Relaxed structures from a DFT study of an O vacancy near the interface of amorphous Al2O3 on bixbyite In2O3(001)

They can include metastable forms and reference structures, such as a clean host or a free molecule. Learned potentials proposed many of the starting structures, and made any amorphous part.

A reaction's end (Al44H2In48O137), relaxed in HSE06:
231
Lattice="10.1571 0 0 0 10.1571 0 0 0 26.5713" pbc="T T T"
O 9.543 3.192 0.027
O 6.471 3.981 0.199
O 1.908 4.545 0.193
O 3.816 9.454 0.369
In 2.603 7.754 0.94
In 0.062 4.938 1.068
In 0.145 9.829 1.085
In 7.834 2.667 1.165
In 2.695 2.865 1.174
In 5.293 5.424 1.221
In 7.587 7.719 1.179
In 5.218 0.536 1.299
O 9.256 1.226 2.133
O 6.321 9.082 2.127
O 1.148 6.419 2.153
O 4.166 4.068 2.263
O 3.934 6.777 2.279
O 1.622 9.152 2.396
O 3.595 1.458 2.508
O 8.71 4.13 2.506
O 9.03 8.643 2.519
O 6.708 6.336 2.551
O 6.449 1.702 2.662
O 1.332 3.634 2.655
In 2.618 5.228 3.325
In 7.764 0.095 3.354
H 4.152 9.307 3.618
In 9.957 2.66 3.677
In 0.46 7.736 3.667
In 5.399 7.762 3.656
In 4.885 2.683 3.767
In 2.64 0.188 3.884
In 7.76 5.222 4.068
O 1.337 1.679 4.826
O 9.088 6.808 4.833
O 8.736 1.211 4.891
O 6.429 3.639 4.857
O 3.643 4.108 4.94
O 1.651 6.279 4.894
O 6.636 9.164 4.896
H 4.087 7.553 5.047
O 1.4 9.07 5.204
O 4.092 1.263 5.292
O 9.194 4.005 5.265
O 6.361 6.388 5.282
In 0.193 0.447 6.211
In 2.689 2.669 6.239
In 7.798 2.682 6.243
In 0.135 5.54 6.247
In 2.684 7.642 6.249
In 7.732 7.751 6.229
In 5.233 4.87 6.263
In 5.28 10.033 6.31
O 6.384 1.375 7.237
O 1.275 4.012 7.238
O 9.21 9.09 7.16
O 4.136 6.348 7.33
O 3.688 9.162 7.48
O 1.735 1.239 7.589
O 9.152 1.698 7.644
O 6.822 4.104 7.592
O 8.747 6.348 7.585
O 4.037 3.602 7.692
O 1.356 6.764 7.676
O 6.447 8.759 7.678
In 7.808 0.163 8.433
In 2.709 5.188 8.486
In 0.512 2.675 8.781
In 5.599 2.709 8.816
In 4.893 7.761 8.777
In 9.972 7.762 8.769
In 2.705 0.142 9.098
In 7.788 5.233 9.118
O 9.138 3.652 9.895
O 6.44 6.811 9.867
O 1.357 8.746 9.886
O 8.763 9.195 9.943
O 6.826 1.28 9.962
O 4.037 1.715 9.954
O 1.723 4.1 10.016
O 3.645 6.365 10.022
O 6.388 4.064 10.341
O 4.106 9.142 10.295
O 1.279 1.345 10.361
O 9.216 6.423 10.351
In 5.219 0.527 11.328
In 7.807 2.712 11.306
In 0.159 4.874 11.329
In 5.268 5.608 11.316
In 2.699 7.815 11.316
In 7.75 7.783 11.297
In 0.144 9.99 11.313
In 2.692 2.668 11.37
O 4.144 4.04 12.198
O 6.307 9.139 12.227
O 9.202 1.371 12.391
O 1.25 6.428 12.372
O 6.433 1.811 12.642
O 6.818 6.371 12.63
O 9.114 8.77 12.646
O 8.775 4.123 12.671
O 4.041 6.886 12.717
O 1.699 9.191 12.665
O 1.379 3.652 12.781
O 3.631 1.315 12.864
In 7.695 0.139 13.428
In 2.749 5.279 13.415
In 0.41 7.748 13.814
In 10.002 2.744 13.945
In 4.935 2.756 13.854
In 5.521 7.763 13.948
In 7.891 5.319 14.183
In 2.553 0.081 14.293
O 3.891 4.312 14.849
O 8.935 6.991 14.893
O 6.991 8.973 14.869
O 4.169 9.093 15.002
O 1.065 1.432 15.108
O 6.729 3.593 15.084
O 8.678 1.139 15.208
O 5.796 1.292 15.207
O 6.134 6.173 15.277
O 2.129 6.296 15.269
O 9.364 4.171 15.379
O 1.106 8.928 15.436
Al 7.26 2.024 15.798
Al 7.994 8.081 15.942
Al 4.764 0.202 16.083
Al 10.14 0.189 16.108
Al 5.996 4.74 16.245
O 3.33 1.201 16.306
Al 3.087 4.968 16.315
O 1.635 3.906 16.46
Al 1.704 7.324 16.691
Al 1.904 2.119 16.777
Al 0.074 4.785 16.771
O 9.128 9.066 16.915
O 4.63 4.101 17.174
O 0.162 6.513 17.251
O 7.447 4.889 17.388
O 7.039 7.644 17.357
O 5.622 9.984 17.543
O 0.608 1.101 17.555
O 7.319 2.099 17.564
O 3.008 6.232 17.621
O 1.426 8.553 18.005
Al 9.828 8.13 18.346
Al 7.995 3.51 18.433
O 9.77 3.971 18.38
Al 7.457 6.322 18.396
O 2.408 2.812 18.536
Al 5.856 8.424 18.496
Al 4.131 3.234 18.617
Al 6.508 0.875 18.726
O 4.165 8.208 18.952
Al 0.711 0.71 19.294
Al 3.746 6.415 19.329
O 5.954 6.521 19.255
Al 2.561 8.755 19.318
O 4.98 1.831 19.399
O 8.767 6.971 19.43
Al 1.073 3.584 19.479
O 6.811 9.435 19.58
O 9.71 9.521 19.625
O 6.885 3.929 19.717
O 4.19 4.594 19.722
O 2.404 0.278 19.791
O 7.677 1.464 20.049
O 2.174 7.256 20.141
O 0.244 2.177 20.208
O 1.798 4.728 20.607
Al 5.883 5.301 20.618
Al 8.202 9.869 20.67
Al 3.91 1.017 20.797
Al 6.467 2.581 20.932
O 4.354 6.364 21.203
Al 8.49 6.832 21.243
O 3.064 2.439 21.542
Al 3.599 4.223 21.495
Al 1.557 6.297 21.485
Al 9.276 2.29 21.639
O 7.246 5.724 21.694
O 5.523 1.23 21.752
O 5.414 3.946 21.795
O 7.836 8.41 21.802
O 3.707 9.504 21.789
O 9.132 0.553 22.043
O 9.989 6.176 21.951
O 7.753 2.991 22.103
Al 3.978 7.74 22.233
O 0.176 3.41 22.563
O 2.337 7.329 22.765
Al 1.853 2.827 22.922
O 1.445 0.957 22.968
O 2.733 4.506 23.037
Al 6.889 4.235 23.102
Al 2.897 0.005 23.21
Al 10.119 0.075 23.427
Al 9.925 4.994 23.37
Al 6.901 8.327 23.361
Al 5.685 1.199 23.501
O 5.194 7.765 23.524
O 0.085 8.567 23.95
O 6.858 10.04 24.008
O 4.062 0.929 24.134
O 8.397 4.718 24.136
O 6.134 2.74 24.184
O 6.09 5.406 24.164
O 7.927 7.415 24.436
O 0.847 5.865 24.495
Al 1.723 7.658 24.498
O 2.489 9.307 24.637
O 1.638 3.048 24.688
O 9.438 1.04 24.804
Al 4.818 6.353 24.923
Al 2.373 4.815 25.034
Al 7.469 5.841 25.24
Al 7.876 0.347 25.414
O 3.116 6.778 25.352
Al 9.43 7.787 25.406
O 4.165 4.597 25.519
Al 0.419 2.211 25.626
Al 5.284 3.23 25.648
Al 3.178 0.448 25.766
O 6.029 6.732 26.292
O 0.862 8.043 26.304
O 8.596 9.15 26.34
O 4.192 1.971 26.442
O 8.769 6.347 26.535
O 1.535 1.114 26.559
O 6.888 1.162 26.553

A reaction's end (Al44In48O137), relaxed in HSE06:
229
Lattice="10.1571 0 0 0 10.1571 0 0 0 26.5713" pbc="T T T"
O 6.429 4.011 0.169
O 1.916 4.516 0.25
O 3.847 9.492 0.348
In 2.647 7.778 0.916
In 7.843 2.697 1.123
In 0.049 4.964 1.075
In 0.171 9.845 1.072
In 5.275 0.562 1.247
In 2.697 2.813 1.213
In 7.564 7.761 1.197
In 5.335 5.453 1.279
O 9.284 1.251 2.107
O 1.141 6.428 2.146
O 4.182 4.04 2.24
O 6.276 9.105 2.184
O 3.926 6.769 2.263
O 1.687 9.181 2.403
O 3.647 1.366 2.53
O 8.709 4.149 2.486
O 9.053 8.677 2.495
O 6.481 1.736 2.627
O 6.716 6.38 2.58
O 1.357 3.623 2.674
In 7.793 0.126 3.344
In 2.636 5.236 3.292
In 0.48 7.76 3.643
In 9.952 2.689 3.674
In 4.915 2.681 3.754
In 5.325 7.821 3.78
In 2.614 0.216 3.934
In 7.773 5.258 4.065
O 1.338 1.715 4.832
O 6.444 3.665 4.837
O 9.126 6.826 4.817
O 8.754 1.269 4.875
O 3.664 4.102 4.913
O 1.74 6.342 4.869
O 6.758 9.221 4.911
O 4.088 1.23 5.241
O 1.373 9.11 5.19
O 9.206 4.049 5.253
O 6.355 6.433 5.289
In 0.181 0.488 6.217
In 2.7 2.695 6.228
In 7.807 2.711 6.236
In 5.246 4.882 6.244
In 0.173 5.585 6.221
In 2.744 7.722 6.184
In 7.771 7.78 6.226
In 5.305 10.017 6.279
O 6.376 1.393 7.212
O 1.287 4.044 7.209
O 4.136 6.418 7.22
O 9.227 9.119 7.167
O 3.698 9.191 7.482
O 1.748 1.271 7.577
O 9.153 1.726 7.638
O 6.827 4.124 7.574
O 8.771 6.365 7.566
O 1.383 6.819 7.624
O 4.048 3.647 7.671
O 6.462 8.771 7.674
In 7.809 0.18 8.426
In 2.706 5.235 8.44
In 0.526 2.702 8.768
In 5.601 2.72 8.799
In 4.902 7.783 8.757
In 9.992 7.78 8.755
In 2.709 0.158 9.091
In 7.802 5.248 9.099
O 6.446 6.817 9.842
O 6.825 1.291 9.95
O 4.043 1.727 9.93
O 9.143 3.662 9.875
O 1.367 8.758 9.877
O 8.771 9.209 9.932
O 1.736 4.125 9.982
O 3.661 6.384 9.965
O 1.283 1.358 10.345
O 6.398 4.07 10.315
O 9.226 6.436 10.329
O 4.113 9.153 10.289
In 5.22 0.534 11.322
In 2.702 2.68 11.347
In 7.807 2.716 11.292
In 0.162 4.879 11.306
In 5.273 5.609 11.287
In 2.708 7.822 11.298
In 7.755 7.793 11.276
In 0.15 10 11.304
O 4.154 4.04 12.168
O 6.313 9.141 12.215
O 1.258 6.43 12.345
O 9.199 1.371 12.376
O 6.438 1.812 12.638
O 8.773 4.125 12.639
O 6.821 6.373 12.601
O 9.118 8.775 12.63
O 1.374 3.65 12.744
O 4.049 6.878 12.68
O 1.703 9.188 12.652
O 3.639 1.305 12.839
In 7.695 0.13 13.426
In 2.754 5.273 13.381
In 0.408 7.743 13.791
In 4.932 2.731 13.858
In 10.009 2.732 13.916
In 5.535 7.749 13.926
In 7.882 5.31 14.15
In 2.574 0.06 14.28
O 3.83 4.247 14.81
O 8.927 6.984 14.854
O 6.999 8.956 14.869
O 4.18 9.052 14.978
O 1.065 1.402 15.07
O 6.722 3.57 15.085
O 8.682 1.123 15.199
O 5.803 1.247 15.211
O 6.125 6.144 15.243
O 2.144 6.277 15.246
O 9.346 4.158 15.328
O 1.111 8.898 15.428
Al 7.258 2 15.79
Al 8.007 8.064 15.943
Al 4.783 0.136 16.086
Al 10.145 0.166 16.086
O 3.34 1.152 16.248
Al 6.027 4.739 16.248
Al 3.055 4.923 16.281
O 1.602 3.859 16.41
Al 1.919 2.081 16.722
Al 0.055 4.763 16.718
Al 1.67 7.287 16.668
O 9.145 9.053 16.913
O 4.631 4.094 17.118
O 0.11 6.494 17.191
O 7.457 4.876 17.392
O 7.065 7.606 17.356
O 0.638 1.068 17.523
O 7.304 2.059 17.558
O 2.853 6.118 17.634
O 5.573 9.898 17.585
O 1.458 8.493 18.018
O 9.76 3.931 18.311
Al 7.992 3.475 18.413
Al 7.583 6.321 18.4
Al 9.861 8.133 18.356
O 2.45 2.772 18.462
Al 4.168 3.205 18.559
Al 5.853 8.3 18.575
Al 6.505 0.817 18.72
O 4.139 8 18.974
Al 0.752 0.701 19.265
Al 1.092 3.579 19.349
Al 2.592 8.711 19.347
O 5.005 1.817 19.381
Al 3.369 6.23 19.39
O 6.2 6.593 19.395
O 8.893 6.953 19.445
O 6.816 9.411 19.595
O 9.734 9.534 19.602
O 6.927 3.908 19.721
O 4.282 4.571 19.652
O 2.45 0.262 19.76
O 7.71 1.448 20.049
O 0.29 2.186 20.157
O 1.877 4.864 20.256
O 2.104 7.315 20.287
Al 5.933 5.315 20.595
Al 8.233 9.833 20.657
Al 3.92 1.021 20.777
Al 6.474 2.572 20.919
O 4.277 6.271 21.207
Al 8.553 6.786 21.25
Al 3.67 4.248 21.409
Al 9.242 2.267 21.549
O 3.083 2.483 21.508
Al 1.653 6.163 21.628
O 5.519 1.234 21.737
O 7.296 5.681 21.732
O 5.433 3.952 21.783
O 7.886 8.374 21.796
O 3.723 9.506 21.776
O 9.167 0.539 22.014
O 10.042 6.121 21.988
O 7.742 2.949 22.111
Al 3.972 7.725 22.193
O 0.128 3.397 22.483
O 2.481 4.682 22.689
Al 1.805 2.869 22.808
O 2.378 7.362 22.847
O 1.479 0.986 22.951
Al 6.926 4.245 23.089
Al 2.921 0.008 23.203
Al 6.926 8.309 23.338
Al 10.149 0.094 23.409
Al 9.946 4.963 23.392
Al 5.715 1.203 23.482
O 5.209 7.743 23.479
O 0.091 8.591 23.966
O 6.886 10.036 23.981
O 4.095 0.929 24.125
O 6.146 2.744 24.173
O 8.42 4.701 24.166
O 6.112 5.398 24.176
O 7.934 7.409 24.442
O 0.84 5.889 24.549
Al 1.732 7.713 24.524
O 1.617 3.171 24.587
O 2.48 9.36 24.654
O 9.472 1.066 24.788
Al 4.813 6.357 24.896
Al 2.304 4.884 25.14
O 4.085 4.594 25.297
Al 7.476 5.838 25.253
Al 7.907 0.358 25.382
O 3.113 6.818 25.43
Al 9.426 7.799 25.414
Al 0.447 2.27 25.578
Al 5.249 3.286 25.584
Al 3.208 0.488 25.749
O 6.006 6.732 26.292
O 0.859 8.092 26.331
O 8.59 9.164 26.335
O 4.202 2.017 26.431
O 1.571 1.19 26.527
O 6.926 1.173 26.528
O 9.558 3.23 26.568
O 8.759 6.368 26.557
